Relaxed structures: Fm-3m Al(111) on Pm-3m YB6(111)

4 cells of Al(111) on 1 of YB6(111), with [1-10] along [10-1]; the film is strained by +2.7% and +2.7% in the plane and −2.0% along its normal. The learned potential PET-MAD placed the film on the substrate, for up to three pairs of terminations. DFT then relaxed up to 6 Å on each side of the interface, with the rest of the substrate held and the rest of the film rigid, and the same atoms of each slab alone.

The interface (Al24B30Y5), relaxed in r2SCAN+rVV10:
59
Lattice="5.7783 0 0 -2.8891 5.0042 0 0 0 38.4" pbc="T T F"
B 0.805 0.461 7.593
B 4.979 0.457 7.599
B 2.894 4.079 7.596
Y -0.009 3.337 8.181
B 2.036 1.175 8.322
B 3.747 1.173 8.324
B 2.892 2.652 8.321
B 2.888 0.673 9.778
B 2.029 2.165 9.776
B 3.75 2.163 9.779
Y 0.002 0.001 10.275
B -0.88 2.828 10.716
B 0.878 2.829 10.715
B -0.002 4.349 10.716
B 0.001 2.334 12.125
B -0.866 3.837 12.125
B 0.868 3.836 12.125
Y 2.889 1.668 12.58
B 0 1.005 13.066
B -2.019 4.502 13.065
B 2.018 4.501 13.066
B 0.876 0.504 14.488
B 4.904 0.504 14.486
B 2.89 3.992 14.487
Y 0.005 3.333 15.204
B 2.014 1.16 15.469
B 3.765 1.161 15.468
B 2.89 2.678 15.468
B 2.89 0.631 16.894
B 1.998 2.182 16.895
B 3.787 2.184 16.893
Y 5.764 0.007 17.028
B -0.872 2.821 17.956
B 0.88 2.827 17.956
B 0.009 4.348 17.957
Al 2.913 1.649 19.351
Al 0.014 1.628 19.719
Al -1.469 4.18 19.714
Al 1.485 4.174 19.72
Al 1.482 0.845 21.927
Al 4.323 0.837 21.932
Al 0.024 3.319 21.909
Al 2.895 3.292 21.927
Al -1.435 2.493 24.201
Al 1.454 2.493 24.201
Al -2.88 4.995 24.201
Al 0.009 4.995 24.201
Al 0.009 1.659 26.452
Al 2.898 1.659 26.452
Al -1.435 4.161 26.452
Al 1.454 4.161 26.452
Al 1.455 0.822 28.698
Al 4.344 0.822 28.698
Al 0.011 3.324 28.698
Al 2.9 3.324 28.698
Al 1.451 2.486 30.979
Al 4.34 2.486 30.979
Al 0.006 4.989 30.979
Al 2.896 4.989 30.979

The strained slab of Fm-3m Al(111) alone (Al24), relaxed in r2SCAN+rVV10:
24
Lattice="5.7783 0 0 -2.8891 5.0042 0 0 0 25.6" pbc="T T F"
Al 0.011 1.659 7.101
Al 2.9 1.659 7.101
Al -1.434 4.161 7.101
Al 1.455 4.161 7.101
Al 1.446 0.83 9.393
Al 4.335 0.83 9.393
Al 0.002 3.332 9.393
Al 2.891 3.332 9.393
Al 1.444 2.499 11.675
Al 4.333 2.499 11.675
Al -0.001 5.001 11.675
Al 2.888 5.001 11.675
Al -0.001 1.665 13.926
Al 2.888 1.665 13.926
Al -1.445 4.167 13.926
Al 1.444 4.167 13.926
Al 1.445 0.829 16.172
Al 4.334 0.829 16.172
Al 0.001 3.331 16.172
Al 2.89 3.331 16.172
Al 1.441 2.493 18.453
Al 4.33 2.493 18.453
Al -0.004 4.995 18.453
Al 2.886 4.995 18.453
